Relaxed structures from a DFT study of a free-standing (001) film of 6 cation layers cut from tetragonal (P42/nmc) HfO2; indexed on a 3.6 × 3.6 × 5.2 Å cell, with 2 HF taken up on each face per 25 Å² cell

They can include metastable forms, forms that only their symmetry keeps from distorting, and reference structures, such as a clean host or a free molecule. Many lattices were held, and may come from another functional. Learned potentials proposed many of the starting structures, and made any amorphous part.

A film (4 F, 4 H, 12 Hf and 24 O atoms), relaxed in r2SCAN+rVV10:
44
Lattice="5.0421 0 0 0 5.0421 0 0 0 30.4" pbc="T T F"
H 4.414 0.485 7.023
O 3.78 1.114 7.384
H 2.425 2.958 7.514
O 1.257 1.769 7.646
O 3.105 3.594 7.858
F 0.522 4.286 8.055
Hf 2.247 0.346 8.563
Hf 4.746 2.453 8.7
O 3.499 1.189 9.955
O 1.006 1.425 10.182
F 1.714 4.032 10.174
O 4.183 3.571 10.396
Hf 0.011 0.048 11.363
Hf 2.6 2.507 11.426
O 3.92 1.267 12.508
O 1.119 3.786 12.523
O 1.407 1.297 12.779
O 3.622 3.738 12.851
Hf 0.013 2.537 13.911
Hf 2.496 5.041 13.958
O 3.649 1.346 15.027
O 1.377 3.711 15.072
O 1.144 1.233 15.337
O 3.887 3.812 15.35
Hf 2.552 2.529 16.481
Hf 0.004 5.026 16.47
O 3.805 1.127 17.575
O 1.229 3.909 17.644
O 1.333 1.394 17.893
O 3.705 3.641 17.905
Hf 2.505 0.065 19.001
Hf 0.041 2.515 19.019
O 3.568 1.642 20.015
O 1.435 3.518 20.218
F 4.053 4.213 20.224
O 1.168 0.974 20.445
Hf 2.445 2.216 21.702
Hf 0.339 4.757 21.842
F 4.275 3.033 22.352
O 3.584 0.569 22.542
O 1.759 3.766 22.76
H 2.95 4.934 22.894
O 1.107 1.247 23.019
H 0.479 1.884 23.377

A film (4 F, 4 H, 12 Hf and 24 O atoms), relaxed in r2SCAN+rVV10:
44
Lattice="5.0421 0 0 0 5.0421 0 0 0 29.6" pbc="T T F"
H 0.08 0.21 6.995
F 1.249 3.864 6.995
H 2.623 2.03 7.12
O 3.757 3.209 7.238
O 1.913 1.4 7.423
O 4.55 0.667 7.625
Hf 2.814 4.663 8.149
Hf 0.267 2.513 8.296
O 1.507 3.846 9.517
F 3.334 1.03 9.705
O 3.999 3.598 9.782
O 0.86 1.475 10.019
Hf 5.02 4.971 10.938
Hf 2.434 2.529 11.014
O 3.886 1.237 12.073
O 1.152 3.799 12.077
O 3.66 3.731 12.392
O 1.397 1.322 12.477
Hf 5.02 2.502 13.496
Hf 2.537 5.039 13.553
O 3.71 1.318 14.636
O 1.343 3.692 14.593
O 1.205 1.212 14.983
O 3.845 3.808 14.963
Hf 5.036 0.007 16.067
Hf 2.49 2.507 16.079
O 1.285 3.914 17.136
O 3.787 1.149 17.213
O 1.308 1.388 17.54
O 3.754 3.669 17.508
Hf 4.991 2.524 18.639
Hf 2.545 4.977 18.595
O 1.486 3.41 19.584
O 3.612 1.503 19.81
F 1.036 0.844 19.887
O 3.874 4.049 20.069
Hf 2.534 2.809 21.296
Hf 4.684 0.317 21.444
O 0.692 2.048 21.978
O 1.421 4.458 22.169
O 3.232 1.259 22.356
H 2.051 0.124 22.476
H 0.234 2.622 22.605
F 3.885 3.792 22.593

A film (4 F, 4 H, 12 Hf and 24 O atoms), relaxed in r2SCAN+rVV10:
44
Lattice="5.0421 0 0 0 5.0421 0 0 0 29.8" pbc="T T F"
H 2.843 2.235 6.99
H 4.67 4.756 6.989
F 0.926 0.919 7.461
O 3.426 1.62 7.454
F 1.546 3.44 7.462
O 4.088 4.142 7.455
Hf 2.53 0.021 8.576
Hf 4.983 2.541 8.576
O 3.874 1.085 9.818
O 1.345 1.465 9.809
O 3.639 3.606 9.818
O 1.127 3.986 9.81
Hf 5.033 0.017 11.11
Hf 2.479 2.539 11.11
O 1.204 1.081 12.38
O 3.723 1.493 12.379
O 1.265 3.602 12.38
O 3.789 4.015 12.379
Hf 2.502 0.029 13.635
Hf 5.01 2.548 13.635
O 3.752 1.086 14.904
O 1.23 1.499 14.903
O 3.761 3.607 14.903
O 1.241 4.02 14.904
Hf 5.017 0.029 16.169
Hf 2.49 2.558 16.169
O 1.273 1.092 17.423
O 3.793 1.497 17.422
O 1.189 3.612 17.422
O 3.711 4.02 17.421
Hf 2.501 0.047 18.694
Hf 5.019 2.544 18.694
O 3.625 1.125 19.997
O 1.104 1.468 19.997
O 3.888 3.64 19.987
O 1.367 3.996 19.988
Hf 5.004 0.005 21.227
Hf 2.482 2.589 21.227
F 1.553 0.969 22.347
F 4.074 1.626 22.347
O 0.891 3.469 22.345
O 3.412 4.168 22.344
H 0.28 2.884 22.811
H 2.801 4.753 22.81

A film (4 F, 4 H, 12 Hf and 24 O atoms), relaxed in r2SCAN+rVV10:
44
Lattice="5.0421 0 0 0 5.0421 0 0 0 31.1" pbc="T T F"
F 2.942 4.015 6.985
H 0.933 4.238 7.185
H 2.724 1.905 7.383
F 4.828 1.43 7.655
O 0.395 3.987 7.948
O 2.351 1.339 8.08
Hf 3.703 4.87 8.615
Hf 0.893 2.357 9.184
O 2.499 3.619 9.618
O 4.416 1.205 10.136
O 4.881 3.751 10.419
O 1.786 1.453 10.832
Hf 3.324 2.723 11.363
Hf 0.482 0.196 11.773
O 2.049 4.004 12.247
O 3.984 1.278 12.765
O 4.436 3.768 13.041
O 1.327 1.032 13.534
Hf 2.887 4.836 14.013
Hf 0.054 2.314 14.432
O 1.623 3.543 14.896
O 3.549 1.241 15.411
O 4.006 3.797 15.689
O 0.889 1.494 16.204
Hf 2.459 2.724 16.668
Hf 4.668 0.201 17.086
O 1.186 4.006 17.566
O 3.119 1.27 18.059
O 3.571 3.759 18.334
O 0.464 1.034 18.853
Hf 2.032 4.842 19.327
Hf 4.231 2.315 19.737
O 0.727 3.585 20.268
O 2.674 1.287 20.681
O 3.14 3.833 20.964
O 0.015 1.419 21.482
Hf 1.621 2.682 21.916
Hf 3.853 0.168 22.485
O 0.163 3.699 23.02
O 2.119 1.052 23.152
F 2.727 3.609 23.446
H 4.831 3.133 23.716
H 1.583 0.802 23.917
F 4.614 1.023 24.115
